Relaxed structures from a DFT study of the etch step (*O)3Si(CH3) + HF(g) + HF(g) → (*O)2SiF(CH3) + *OH + HF(g) (HF breaking the Si-O back bond, with a second HF as the proton's relay) on amorphous SiO2 with 4.1 Si-CH3 per nm²

They can include metastable forms, forms that only their symmetry keeps from distorting, and reference structures, such as a clean host or a free molecule. Many lattices were held, and may come from another functional. Learned potentials proposed many of the starting structures, and made any amorphous part.

A slab (6 C, 2 F, 26 H, 54 O and 29 Si atoms), relaxed in r2SCAN+rVV10 with the first 34 atoms held:
117
Lattice="12.0481 0 0 -0.1842 12.0409 0 0 0 25" pbc="T T F"
H 6.495 8.504 6
H 1.397 2.37 6.221
H 5.891 4.253 6.189
H 11.44 11.547 6.235
O 0.269 11.591 6.618
O 0.771 2.226 6.933
O 8.161 3.645 7.092
H 10.633 4.226 7.212
Si 6.606 3.958 7.436
Si 6.571 8.685 7.449
Si 0.771 0.764 7.654
O 7.192 10.182 7.744
H 2.94 4.14 7.884
Si 9.444 3.98 8.027
O 5.941 2.668 8.148
O 7.549 7.546 8.092
O 5.076 8.57 8.086
O 2.237 0.405 8.21
O 6.488 5.182 8.481
O 9.145 0.083 8.704
O 11.695 0.874 8.784
O 9.067 5.368 8.81
O 3.884 10.753 8.875
O 9.703 2.679 8.951
Si 7.654 6.183 8.968
Si 7.948 10.878 9.001
Si 3.326 0.06 9.347
Si 10.2 1.178 9.301
Si 4.285 9.267 9.312
O 8.806 9.659 9.647
O 2.968 8.441 9.835
O 6.863 11.426 10.101
O 5.329 9.28 10.562
O 2.308 11.819 10.685
Si 2.999 4.308 9.334
O 2.987 5.903 9.472
O 4.469 1.165 9.66
Si 5.349 2.521 9.659
O 4.372 3.753 9.982
O 1.787 3.622 10.169
O 7.333 6.45 10.529
Si 2.849 7.028 10.594
O 6.523 2.622 10.796
O 10.329 1.089 10.904
Si 9.224 9.484 11.205
O 1.421 6.809 11.335
O 10.697 10.059 11.444
O 11.72 3.273 11.579
O 4.15 7.024 11.577
Si 1.296 3.34 11.692
O 9.047 7.971 11.713
Si 7.099 11.443 11.711
O 9.022 3.138 11.835
Si 10.457 2.336 11.936
Si 4.98 8.393 11.915
Si 7.584 2.394 11.991
Si 7.706 7.088 11.965
Si 2.029 0.317 12.135
O 7.918 0.831 12.076
O 8.198 10.347 12.096
O 1.979 1.951 12.218
O 0.34 11.858 12.365
O 6.426 7.962 12.512
O 1.672 4.595 12.681
O 5.875 11.215 12.739
Si 1.18 6.155 12.811
O 3.968 9.245 12.847
Si 11.449 10.618 12.761
O 8.064 5.992 13.077
O 0.308 9.363 13.217
O 2.802 11.661 13.246
F 4.698 3.861 13.289
O 10.746 1.786 13.415
H 5.557 3.456 13.421
O 11.729 6.19 13.446
O 6.988 2.732 13.496
O 1.956 7.218 13.785
Si 3.38 10.3 13.933
O 10.397 11.217 13.865
H 10.366 4.3 14.202
H 8.881 3.443 14.305
Si 1.158 8.548 14.334
Si 5.988 11.185 14.401
Si 10.306 0.673 14.508
H 3.883 4.368 14.62
Si 8.562 5.856 14.638
H 7.131 9.091 14.711
H 8.324 10.38 14.718
O 8.735 1.012 14.82
C 9.437 4.237 14.773
O 6.184 0.678 14.902
Si 7.317 1.816 14.89
O 2.259 9.59 14.865
O 4.567 10.646 14.948
Si 11.343 6.625 15.014
O 9.748 6.94 15.011
C 7.323 10.112 15.05
F 3.531 4.647 15.447
O 0.07 8.024 15.402
H 6.259 5.521 15.475
H 6.771 7.197 15.614
C 7.107 6.162 15.73
H 0.305 0.722 15.844
H 9.686 3.958 15.797
H 11.89 4.347 15.903
C 11.285 0.834 16.051
H 7.29 10.12 16.144
C -0.048 5.384 16.216
H 1.024 5.578 16.33
C 7.033 2.79 16.417
H 6.031 3.231 16.38
H 11.131 1.808 16.522
H 7.748 3.576 16.639
H 11.005 0.06 16.771
H 7.344 6.012 16.786
H 7.034 2.074 17.246
H 11.539 5.505 17.201

A slab (6 C, 2 F, 26 H, 54 O and 29 Si atoms), relaxed in r2SCAN+rVV10 with the first 34 atoms held:
117
Lattice="12.0481 0 0 -0.1842 12.0409 0 0 0 25" pbc="T T F"
H 6.495 8.504 6
H 1.397 2.37 6.221
H 5.891 4.253 6.189
H 11.44 11.547 6.235
O 0.269 11.591 6.618
O 0.771 2.226 6.933
O 8.161 3.645 7.092
H 10.633 4.226 7.212
Si 6.606 3.958 7.436
Si 6.571 8.685 7.449
Si 0.771 0.764 7.654
O 7.192 10.182 7.744
H 2.94 4.14 7.884
Si 9.444 3.98 8.027
O 5.941 2.668 8.148
O 7.549 7.546 8.092
O 5.076 8.57 8.086
O 2.237 0.405 8.21
O 6.488 5.182 8.481
O 9.145 0.083 8.704
O 11.695 0.874 8.784
O 9.067 5.368 8.81
O 3.884 10.753 8.875
O 9.703 2.679 8.951
Si 7.654 6.183 8.968
Si 7.948 10.878 9.001
Si 3.326 0.06 9.347
Si 10.2 1.178 9.301
Si 4.285 9.267 9.312
O 8.806 9.659 9.647
O 2.968 8.441 9.835
O 6.863 11.426 10.101
O 5.329 9.28 10.562
O 2.308 11.819 10.685
Si 2.934 4.275 9.353
O 2.948 5.872 9.503
Si 5.335 2.523 9.635
O 4.476 1.151 9.662
O 4.302 3.704 10.002
O 1.699 3.596 10.192
O 7.385 6.467 10.534
O 6.599 2.666 10.621
Si 2.85 7.028 10.598
O 10.253 1.027 10.902
Si 9.289 9.551 11.196
O 1.44 6.812 11.371
O 10.837 9.931 11.398
O 4.151 7.036 11.579
Si 1.267 3.271 11.734
Si 7.158 11.543 11.716
O 11.707 3.063 11.802
O 9.011 8.082 11.78
O 9.022 3.124 11.87
Si 5 8.395 11.914
Si 10.355 2.187 12.033
Si 7.486 2.571 11.971
Si 7.738 7.1 11.977
O 8.44 10.628 12.048
Si 2.068 0.3 12.143
O 7.659 0.989 12.206
O 2.053 1.929 12.248
O 0.368 11.842 12.338
O 6.432 7.938 12.499
O 1.661 4.549 12.685
Si 11.648 10.464 12.686
Si 1.204 6.114 12.821
O 6.027 11.06 12.776
O 4.046 9.24 12.911
O 0.656 9.289 13.028
O 8.128 6.012 13.076
O 6.782 3.343 13.191
O 2.828 11.64 13.261
O 11.741 6.181 13.416
O 10.403 1.468 13.469
H 6.032 2.993 13.69
O 2.03 7.098 13.847
O 10.701 10.897 13.941
Si 3.469 10.323 13.974
H 10.3 4.025 14.207
Si 1.297 8.502 14.298
Si 6.198 10.935 14.412
H 8.725 3.282 14.506
Si 10.78 0.364 14.598
Si 8.582 5.734 14.627
H 6.879 8.596 14.581
H 8.289 9.654 14.652
H 1.111 1.014 14.832
C 9.389 4.085 14.807
O 2.382 9.536 14.908
O 4.665 10.796 14.945
O 6.987 0.268 15.046
Si 11.356 6.642 14.97
O 9.752 6.844 15.031
C 7.249 9.54 14.973
O 0.07 8.079 15.268
H 6.328 5.236 15.415
C 0.268 0.824 15.5
F 5.387 2.831 15.497
O 9.566 0.355 15.687
C 7.131 5.893 15.759
H 6.734 6.907 15.82
H 6.225 2.635 15.867
H 9.657 3.925 15.855
H 11.885 4.401 15.914
H 0.099 1.733 16.085
H 7.23 9.479 16.065
H 0.563 0.03 16.192
Si 8.066 0.573 16.21
C -0.002 5.442 16.194
H 1.076 5.605 16.282
F 7.79 2.142 16.497
H 7.409 5.583 16.771
H 11.608 5.602 17.184
H 7.983 10.737 17.797
C 7.601 11.759 17.809
H 6.536 11.73 18.057
H 8.303 0.254 18.609

A slab (6 C, 2 F, 26 H, 54 O and 29 Si atoms), relaxed in r2SCAN+rVV10 with the first 34 atoms held:
117
Lattice="12.0481 0 0 -0.1842 12.0409 0 0 0 25" pbc="T T F"
H 6.495 8.504 6
H 1.397 2.37 6.221
H 5.891 4.253 6.189
H 11.44 11.547 6.235
O 0.269 11.591 6.618
O 0.771 2.226 6.933
O 8.161 3.645 7.092
H 10.633 4.226 7.212
Si 6.606 3.958 7.436
Si 6.571 8.685 7.449
Si 0.771 0.764 7.654
O 7.192 10.182 7.744
H 2.94 4.14 7.884
Si 9.444 3.98 8.027
O 5.941 2.668 8.148
O 7.549 7.546 8.092
O 5.076 8.57 8.086
O 2.237 0.405 8.21
O 6.488 5.182 8.481
O 9.145 0.083 8.704
O 11.695 0.874 8.784
O 9.067 5.368 8.81
O 3.884 10.753 8.875
O 9.703 2.679 8.951
Si 7.654 6.183 8.968
Si 7.948 10.878 9.001
Si 3.326 0.06 9.347
Si 10.2 1.178 9.301
Si 4.285 9.267 9.312
O 8.806 9.659 9.647
O 2.968 8.441 9.835
O 6.863 11.426 10.101
O 5.329 9.28 10.562
O 2.308 11.819 10.685
Si 2.991 4.305 9.336
O 2.986 5.9 9.478
O 4.471 1.163 9.659
Si 5.352 2.521 9.664
O 4.361 3.745 9.986
O 1.773 3.626 10.17
O 7.334 6.456 10.528
Si 2.852 7.03 10.596
O 6.514 2.629 10.808
O 10.335 1.086 10.902
Si 9.228 9.485 11.203
O 1.426 6.817 11.343
O 10.707 10.052 11.435
O 11.714 3.264 11.604
O 4.153 7.029 11.581
Si 1.287 3.34 11.694
O 9.052 7.974 11.715
Si 7.117 11.461 11.707
O 9.02 3.148 11.818
Si 10.44 2.33 11.939
Si 4.99 8.393 11.916
Si 7.574 2.414 12.014
Si 7.714 7.086 11.965
Si 2.029 0.321 12.132
O 7.932 0.847 12.052
O 8.207 10.356 12.095
O 1.986 1.955 12.216
O 0.339 11.864 12.366
O 6.436 7.965 12.512
O 1.669 4.596 12.68
Si 11.463 10.609 12.749
Si 1.184 6.156 12.814
O 5.897 11.242 12.75
O 3.994 9.25 12.862
O 8.074 5.986 13.07
O 0.344 9.364 13.191
O 2.805 11.658 13.236
O 10.705 1.76 13.416
O 11.732 6.201 13.445
O 7.043 2.72 13.526
O 1.964 7.211 13.797
Si 3.383 10.306 13.932
O 10.409 11.182 13.864
H 10.404 4.315 14.155
H 8.937 3.43 14.291
Si 1.167 8.55 14.327
Si 5.998 11.189 14.402
Si 10.292 0.634 14.504
Si 8.571 5.833 14.628
C 9.489 4.235 14.745
H 8.313 10.312 14.672
O 8.708 0.917 14.815
H 7.061 9.085 14.798
O 6.159 0.701 14.932
Si 7.352 1.828 14.886
O 2.272 9.585 14.867
O 4.565 10.683 14.948
Si 11.333 6.643 15.006
O 9.738 6.946 14.998
C 7.319 10.113 15.066
H 4.696 1.231 15.274
H 3.953 3.255 15.442
O 0.061 8.044 15.386
F 3.851 1.642 15.484
F 4.135 4.179 15.481
H 6.285 5.436 15.454
H 6.766 7.12 15.648
C 7.118 6.087 15.73
H 0.287 0.711 15.847
H 9.765 3.962 15.763
H -0.057 4.385 15.852
C 11.265 0.812 16.049
C -0.076 5.408 16.228
H 7.341 10.184 16.157
H 11.099 1.787 16.514
C 7.147 2.751 16.456
H 6.178 3.257 16.463
H 0.95 5.688 16.481
H 7.914 3.489 16.673
H 10.99 0.039 16.771
H 7.363 5.91 16.781
H 11.391 5.426 17.154
H 7.145 2.012 17.263

A slab (6 C, 2 F, 26 H, 54 O and 29 Si atoms), relaxed in r2SCAN+rVV10 with the first 34 atoms held:
117
Lattice="12.0481 0 0 -0.1842 12.0409 0 0 0 25" pbc="T T F"
H 6.495 8.504 6
H 1.397 2.37 6.221
H 5.891 4.253 6.189
H 11.44 11.547 6.235
O 0.269 11.591 6.618
O 0.771 2.226 6.933
O 8.161 3.645 7.092
H 10.633 4.226 7.212
Si 6.606 3.958 7.436
Si 6.571 8.685 7.449
Si 0.771 0.764 7.654
O 7.192 10.182 7.744
H 2.94 4.14 7.884
Si 9.444 3.98 8.027
O 5.941 2.668 8.148
O 7.549 7.546 8.092
O 5.076 8.57 8.086
O 2.237 0.405 8.21
O 6.488 5.182 8.481
O 9.145 0.083 8.704
O 11.695 0.874 8.784
O 9.067 5.368 8.81
O 3.884 10.753 8.875
O 9.703 2.679 8.951
Si 7.654 6.183 8.968
Si 7.948 10.878 9.001
Si 3.326 0.06 9.347
Si 10.2 1.178 9.301
Si 4.285 9.267 9.312
O 8.806 9.659 9.647
O 2.968 8.441 9.835
O 6.863 11.426 10.101
O 5.329 9.28 10.562
O 2.308 11.819 10.685
Si 2.992 4.308 9.333
O 2.983 5.902 9.476
O 4.471 1.163 9.658
Si 5.346 2.522 9.66
O 4.364 3.75 9.984
O 1.775 3.625 10.161
O 7.33 6.453 10.528
Si 2.848 7.03 10.595
O 6.511 2.627 10.806
O 10.324 1.089 10.903
Si 9.225 9.486 11.205
O 1.419 6.825 11.337
O 10.699 10.059 11.445
O 11.71 3.276 11.575
O 4.15 7.024 11.578
Si 1.286 3.341 11.684
O 9.046 7.973 11.714
Si 7.099 11.444 11.712
O 9.013 3.139 11.838
Si 10.449 2.336 11.934
Si 4.979 8.395 11.916
Si 7.574 2.397 12.001
Si 7.705 7.089 11.963
Si 2.032 0.322 12.135
O 7.913 0.834 12.075
O 8.2 10.351 12.096
O 1.98 1.955 12.2
O 0.344 11.859 12.365
O 6.425 7.962 12.513
O 1.664 4.601 12.665
O 5.878 11.213 12.744
Si 1.173 6.157 12.805
O 3.966 9.245 12.846
Si 11.457 10.617 12.759
O 8.062 5.986 13.068
O 0.319 9.359 13.204
O 2.808 11.664 13.243
O 10.743 1.784 13.409
O 11.721 6.2 13.436
O 6.988 2.721 13.513
H 5.463 3.309 13.562
F 4.572 3.656 13.583
O 1.954 7.206 13.794
Si 3.381 10.303 13.932
O 10.412 11.211 13.872
H 10.375 4.305 14.188
H 8.894 3.443 14.295
Si 1.159 8.547 14.329
Si 5.991 11.18 14.406
Si 10.327 0.672 14.51
H 3.273 3.097 14.539
Si 8.562 5.852 14.626
H 7.131 9.084 14.721
H 8.326 10.369 14.706
O 8.752 0.995 14.824
C 9.449 4.239 14.763
O 6.197 0.671 14.916
Si 7.338 1.801 14.899
O 2.261 9.586 14.862
O 4.57 10.639 14.948
Si 11.329 6.634 15.002
O 9.735 6.953 14.992
F 2.585 2.862 15.132
C 7.328 10.106 15.051
H 6.272 5.48 15.449
O 0.063 8.028 15.394
H 6.745 7.169 15.594
C 7.1 6.142 15.716
H 0.345 0.813 15.799
H 9.706 3.955 15.783
H -0.023 4.371 15.807
C 11.326 0.858 16.035
H 7.309 10.122 16.145
C 11.948 5.38 16.214
C 7.077 2.769 16.435
H 11.134 1.82 16.519
H 6.044 3.129 16.455
H 0.902 5.682 16.53
H 7.742 3.609 16.606
H 11.105 0.064 16.753
H 7.334 5.998 16.774
H 11.322 5.346 17.111
H 7.186 2.067 17.268

A slab (6 C, 2 F, 26 H, 54 O and 29 Si atoms), relaxed in r2SCAN+rVV10 with the first 34 atoms held:
117
Lattice="12.0481 0 0 -0.1842 12.0409 0 0 0 25" pbc="T T F"
H 6.495 8.504 6
H 1.397 2.37 6.221
H 5.891 4.253 6.189
H 11.44 11.547 6.235
O 0.269 11.591 6.618
O 0.771 2.226 6.933
O 8.161 3.645 7.092
H 10.633 4.226 7.212
Si 6.606 3.958 7.436
Si 6.571 8.685 7.449
Si 0.771 0.764 7.654
O 7.192 10.182 7.744
H 2.94 4.14 7.884
Si 9.444 3.98 8.027
O 5.941 2.668 8.148
O 7.549 7.546 8.092
O 5.076 8.57 8.086
O 2.237 0.405 8.21
O 6.488 5.182 8.481
O 9.145 0.083 8.704
O 11.695 0.874 8.784
O 9.067 5.368 8.81
O 3.884 10.753 8.875
O 9.703 2.679 8.951
Si 7.654 6.183 8.968
Si 7.948 10.878 9.001
Si 3.326 0.06 9.347
Si 10.2 1.178 9.301
Si 4.285 9.267 9.312
O 8.806 9.659 9.647
O 2.968 8.441 9.835
O 6.863 11.426 10.101
O 5.329 9.28 10.562
O 2.308 11.819 10.685
Si 2.991 4.308 9.333
O 2.98 5.901 9.476
O 4.471 1.164 9.658
Si 5.346 2.522 9.66
O 4.364 3.75 9.985
O 1.774 3.623 10.16
O 7.33 6.452 10.528
Si 2.847 7.03 10.595
O 6.51 2.627 10.807
O 10.324 1.089 10.904
Si 9.225 9.485 11.205
O 1.419 6.825 11.339
O 10.699 10.058 11.446
O 11.71 3.276 11.574
O 4.15 7.024 11.577
Si 1.286 3.34 11.684
O 9.045 7.972 11.714
Si 7.098 11.443 11.712
O 9.013 3.139 11.836
Si 10.449 2.337 11.934
Si 4.979 8.394 11.915
Si 7.574 2.396 12.001
Si 7.704 7.088 11.963
Si 2.032 0.321 12.135
O 7.91 0.833 12.079
O 8.201 10.351 12.096
O 1.981 1.955 12.201
O 0.343 11.859 12.363
O 6.425 7.962 12.513
O 1.664 4.601 12.666
O 5.878 11.207 12.742
Si 1.173 6.157 12.806
O 3.965 9.244 12.846
Si 11.456 10.617 12.759
O 8.06 5.984 13.069
O 0.319 9.36 13.206
O 2.807 11.663 13.244
O 10.744 1.786 13.409
O 11.722 6.197 13.44
O 6.993 2.724 13.515
H 5.539 3.429 13.609
F 4.681 3.85 13.678
O 1.953 7.207 13.795
Si 3.381 10.302 13.933
O 10.412 11.214 13.872
H 10.373 4.305 14.194
H 8.89 3.447 14.302
Si 1.159 8.548 14.33
Si 5.994 11.175 14.404
Si 10.331 0.675 14.512
H 3.363 3.234 14.559
Si 8.56 5.854 14.629
H 7.149 9.081 14.703
H 8.331 10.379 14.727
O 8.757 1.002 14.833
C 9.447 4.241 14.769
O 6.203 0.666 14.911
Si 7.338 1.8 14.901
O 2.262 9.585 14.863
O 4.571 10.638 14.947
Si 11.327 6.636 15.004
O 9.733 6.955 14.992
C 7.33 10.101 15.05
F 2.678 2.946 15.131
O 0.062 8.029 15.394
H 6.271 5.479 15.451
H 6.738 7.17 15.585
C 7.097 6.145 15.715
H 0.358 0.853 15.787
H 9.701 3.959 15.79
H -0.033 4.375 15.818
C 11.339 0.863 16.032
H 7.291 10.101 16.144
C 11.944 5.385 16.222
C 7.061 2.773 16.432
H 6.04 3.168 16.42
H 11.123 1.809 16.534
H 0.901 5.686 16.529
H 7.747 3.59 16.626
H 11.148 0.049 16.736
H 7.33 6.009 16.774
H 11.323 5.357 17.122
H 7.117 2.065 17.265

A slab (6 C, 2 F, 26 H, 54 O and 29 Si atoms), relaxed in r2SCAN+rVV10 with the first 34 atoms held:
117
Lattice="12.0481 0 0 -0.1842 12.0409 0 0 0 25" pbc="T T F"
H 6.495 8.504 6
H 1.397 2.37 6.221
H 5.891 4.253 6.189
H 11.44 11.547 6.235
O 0.269 11.591 6.618
O 0.771 2.226 6.933
O 8.161 3.645 7.092
H 10.633 4.226 7.212
Si 6.606 3.958 7.436
Si 6.571 8.685 7.449
Si 0.771 0.764 7.654
O 7.192 10.182 7.744
H 2.94 4.14 7.884
Si 9.444 3.98 8.027
O 5.941 2.668 8.148
O 7.549 7.546 8.092
O 5.076 8.57 8.086
O 2.237 0.405 8.21
O 6.488 5.182 8.481
O 9.145 0.083 8.704
O 11.695 0.874 8.784
O 9.067 5.368 8.81
O 3.884 10.753 8.875
O 9.703 2.679 8.951
Si 7.654 6.183 8.968
Si 7.948 10.878 9.001
Si 3.326 0.06 9.347
Si 10.2 1.178 9.301
Si 4.285 9.267 9.312
O 8.806 9.659 9.647
O 2.968 8.441 9.835
O 6.863 11.426 10.101
O 5.329 9.28 10.562
O 2.308 11.819 10.685
Si 2.983 4.306 9.336
O 2.99 5.902 9.482
O 4.474 1.161 9.66
Si 5.349 2.523 9.663
O 4.351 3.74 9.988
O 1.756 3.642 10.166
O 7.333 6.46 10.528
Si 2.849 7.032 10.597
O 6.515 2.643 10.802
O 10.335 1.086 10.903
Si 9.23 9.491 11.204
O 1.421 6.826 11.342
O 10.709 10.055 11.433
O 11.72 3.257 11.624
O 4.147 7.034 11.588
Si 1.293 3.342 11.698
O 9.049 7.981 11.72
Si 7.114 11.465 11.706
O 9.027 3.149 11.817
Si 10.444 2.323 11.949
Si 4.987 8.398 11.918
O 7.919 0.855 12.05
Si 7.577 2.425 12.006
Si 7.712 7.091 11.965
Si 2.027 0.328 12.128
O 8.21 10.365 12.094
O 2.013 1.958 12.178
O 0.339 11.871 12.365
O 6.432 7.965 12.517
O 1.687 4.604 12.672
Si 11.463 10.615 12.749
O 5.893 11.239 12.746
Si 1.185 6.156 12.811
O 3.992 9.259 12.862
O 8.073 5.986 13.066
O 0.346 9.367 13.189
O 2.801 11.673 13.246
O 10.695 1.75 13.426
O 11.737 6.197 13.45
O 7.043 2.744 13.516
O 1.966 7.211 13.797
Si 3.378 10.314 13.932
O 10.405 11.176 13.862
H 10.421 4.306 14.167
H 8.946 3.43 14.287
Si 1.167 8.552 14.324
Si 5.985 11.21 14.399
Si 10.278 0.624 14.513
Si 8.585 5.833 14.617
H 8.294 10.316 14.644
C 9.498 4.233 14.746
O 8.685 0.912 14.796
O 6.132 0.729 14.905
Si 7.344 1.837 14.868
H 7.031 9.113 14.873
O 2.271 9.586 14.866
O 4.556 10.698 14.95
F 1.52 2.403 15.001
Si 11.337 6.64 15.011
O 9.741 6.951 14.992
H 2.436 2.217 15.107
C 7.312 10.15 15.079
H 4.721 1.38 15.261
O 0.066 8.042 15.385
H 6.312 5.412 15.45
F 3.996 1.939 15.559
H 6.752 7.111 15.599
C 7.126 6.091 15.717
H 9.764 3.958 15.766
H 0.032 4.401 15.835
H 0.204 0.571 15.955
C 11.187 0.762 16.096
C 11.949 5.404 16.244
H 7.369 10.277 16.164
C 7.145 2.748 16.448
H 11.089 1.762 16.527
H 6.145 3.188 16.49
H 7.875 3.527 16.646
H 0.876 5.744 16.603
H 10.795 0.036 16.815
H 7.366 5.947 16.774
H 11.289 5.341 17.114
H 7.207 2.007 17.251

A slab (6 C, 1 F, 25 H, 54 O and 29 Si atoms), relaxed in r2SCAN+rVV10 with the first 34 atoms held:
115
Lattice="12.0481 0 0 -0.1842 12.0409 0 0 0 25" pbc="T T F"
H 6.495 8.504 6
H 1.397 2.37 6.221
H 5.891 4.253 6.189
H 11.44 11.547 6.235
O 0.269 11.591 6.618
O 0.771 2.226 6.933
O 8.161 3.645 7.092
H 10.633 4.226 7.212
Si 6.606 3.958 7.436
Si 6.571 8.685 7.449
Si 0.771 0.764 7.654
O 7.192 10.182 7.744
H 2.94 4.14 7.884
Si 9.444 3.98 8.027
O 5.941 2.668 8.148
O 7.549 7.546 8.092
O 5.076 8.57 8.086
O 2.237 0.405 8.21
O 6.488 5.182 8.481
O 9.145 0.083 8.704
O 11.695 0.874 8.784
O 9.067 5.368 8.81
O 3.884 10.753 8.875
O 9.703 2.679 8.951
Si 7.654 6.183 8.968
Si 7.948 10.878 9.001
Si 3.326 0.06 9.347
Si 10.2 1.178 9.301
Si 4.285 9.267 9.312
O 8.806 9.659 9.647
O 2.968 8.441 9.835
O 6.863 11.426 10.101
O 5.329 9.28 10.562
O 2.308 11.819 10.685
Si 2.948 4.286 9.352
O 2.995 5.881 9.514
Si 5.34 2.516 9.643
O 4.481 1.146 9.66
O 4.308 3.697 10.005
O 1.7 3.627 10.183
O 7.343 6.457 10.53
Si 2.862 7.035 10.609
O 6.576 2.649 10.679
O 10.272 1.062 10.902
Si 9.25 9.497 11.204
O 1.441 6.808 11.357
O 10.777 9.933 11.418
O 4.146 7.066 11.613
Si 1.247 3.303 11.717
O 9.026 8.002 11.743
Si 7.141 11.511 11.707
O 11.683 3.134 11.767
O 9.001 3.146 11.909
Si 5.008 8.421 11.937
Si 10.361 2.223 12.035
Si 7.51 2.49 11.988
Si 7.715 7.077 11.976
Si 2.01 0.307 12.117
O 7.836 0.925 12.134
O 8.307 10.473 12.079
O 2.002 1.937 12.217
O 0.314 11.852 12.28
O 6.446 7.967 12.52
O 1.668 4.562 12.686
Si 11.601 10.487 12.689
O 5.923 11.242 12.742
Si 1.199 6.127 12.814
O 4.075 9.291 12.933
O 0.63 9.326 13.03
O 8.066 5.962 13.068
O 2.754 11.654 13.249
O 6.688 2.982 13.295
O 11.737 6.184 13.405
O 10.461 1.53 13.475
O 2.019 7.126 13.829
H 3.769 1.995 13.857
O 10.66 10.942 13.928
Si 3.438 10.364 13.973
Si 1.279 8.526 14.289
H 10.237 4.062 14.369
Si 6.077 11.313 14.394
Si 10.728 0.401 14.626
H 8.67 3.311 14.559
H 3.96 3.556 14.65
Si 8.527 5.794 14.641
Si 6.058 2.335 14.653
C 4.242 2.499 14.699
H 6.975 9.124 14.744
H 8.31 10.275 14.719
O 6.619 0.809 14.828
H 1.097 0.848 14.928
C 9.287 4.13 14.904
O 2.374 9.548 14.902
O 4.585 10.954 14.939
Si 11.336 6.661 14.951
O 9.735 6.882 14.967
C 7.289 10.121 15.064
H 6.166 5.764 15.334
O 0.057 8.091 15.256
H 8.598 0.633 15.38
C 0.215 0.78 15.569
H 3.837 2.073 15.621
O 9.494 0.428 15.674
C 7.092 6.182 15.736
H 6.961 7.262 15.841
F 6.667 3.122 15.891
H 11.803 4.423 15.943
H 9.478 3.97 15.969
H 0.106 1.731 16.099
C -0.06 5.465 16.198
H 7.286 10.152 16.158
H 0.404 0.002 16.314
H 1.022 5.606 16.289
H 7.238 5.762 16.735
H 11.552 5.658 17.183

A slab (6 C, 1 F, 25 H, 54 O and 29 Si atoms), relaxed in r2SCAN+rVV10 with the first 34 atoms held:
115
Lattice="12.0481 0 0 -0.1842 12.0409 0 0 0 25" pbc="T T F"
H 6.495 8.504 6
H 1.397 2.37 6.221
H 5.891 4.253 6.189
H 11.44 11.547 6.235
O 0.269 11.591 6.618
O 0.771 2.226 6.933
O 8.161 3.645 7.092
H 10.633 4.226 7.212
Si 6.606 3.958 7.436
Si 6.571 8.685 7.449
Si 0.771 0.764 7.654
O 7.192 10.182 7.744
H 2.94 4.14 7.884
Si 9.444 3.98 8.027
O 5.941 2.668 8.148
O 7.549 7.546 8.092
O 5.076 8.57 8.086
O 2.237 0.405 8.21
O 6.488 5.182 8.481
O 9.145 0.083 8.704
O 11.695 0.874 8.784
O 9.067 5.368 8.81
O 3.884 10.753 8.875
O 9.703 2.679 8.951
Si 7.654 6.183 8.968
Si 7.948 10.878 9.001
Si 3.326 0.06 9.347
Si 10.2 1.178 9.301
Si 4.285 9.267 9.312
O 8.806 9.659 9.647
O 2.968 8.441 9.835
O 6.863 11.426 10.101
O 5.329 9.28 10.562
O 2.308 11.819 10.685
Si 2.948 4.286 9.352
O 2.994 5.88 9.515
Si 5.341 2.516 9.643
O 4.481 1.146 9.66
O 4.309 3.697 10.005
O 1.7 3.625 10.182
O 7.343 6.458 10.53
Si 2.861 7.035 10.609
O 6.579 2.648 10.677
O 10.272 1.063 10.903
Si 9.25 9.497 11.203
O 1.441 6.809 11.358
O 10.778 9.931 11.415
O 4.146 7.066 11.613
Si 1.248 3.302 11.717
O 9.026 8.003 11.744
Si 7.141 11.512 11.707
O 11.685 3.134 11.768
O 9.003 3.146 11.913
Si 5.009 8.42 11.937
Si 10.363 2.223 12.037
Si 7.511 2.492 11.988
Si 7.715 7.077 11.976
Si 2.01 0.306 12.117
O 7.836 0.926 12.136
O 8.309 10.475 12.078
O 2.002 1.936 12.217
O 0.314 11.85 12.281
O 6.447 7.967 12.521
O 1.672 4.561 12.683
Si 11.6 10.485 12.687
O 5.922 11.244 12.741
Si 1.201 6.126 12.814
O 4.077 9.29 12.934
O 0.629 9.324 13.031
O 8.066 5.961 13.068
O 2.754 11.653 13.249
O 6.684 2.987 13.291
O 11.74 6.179 13.409
O 10.467 1.53 13.477
H 3.762 2.002 13.842
O 2.021 7.125 13.83
O 10.654 10.938 13.923
Si 3.439 10.363 13.972
Si 1.28 8.525 14.289
H 10.228 4.063 14.38
Si 6.076 11.32 14.393
Si 10.725 0.396 14.625
Si 6.048 2.342 14.647
H 8.659 3.314 14.574
H 3.947 3.559 14.642
Si 8.524 5.8 14.643
C 4.231 2.504 14.688
H 8.309 10.275 14.686
O 6.609 0.817 14.827
H 6.967 9.136 14.769
C 9.278 4.134 14.915
O 2.376 9.547 14.901
O 4.587 10.952 14.938
H 1.107 0.742 14.955
Si 11.336 6.66 14.953
O 9.736 6.884 14.965
C 7.296 10.137 15.062
O 0.06 8.089 15.257
H 8.593 0.636 15.375
H 6.174 5.726 15.38
C 0.21 0.751 15.579
H 3.825 2.073 15.607
O 9.488 0.428 15.67
C 7.09 6.207 15.732
H 6.918 7.286 15.762
F 6.65 3.134 15.886
H 9.47 3.978 15.981
H 11.804 4.425 15.953
H 0.142 1.732 16.057
C -0.064 5.47 16.207
H 7.323 10.189 16.154
H 1.016 5.615 16.306
H 0.344 0.004 16.366
H 7.27 5.869 16.756
H 11.538 5.664 17.187
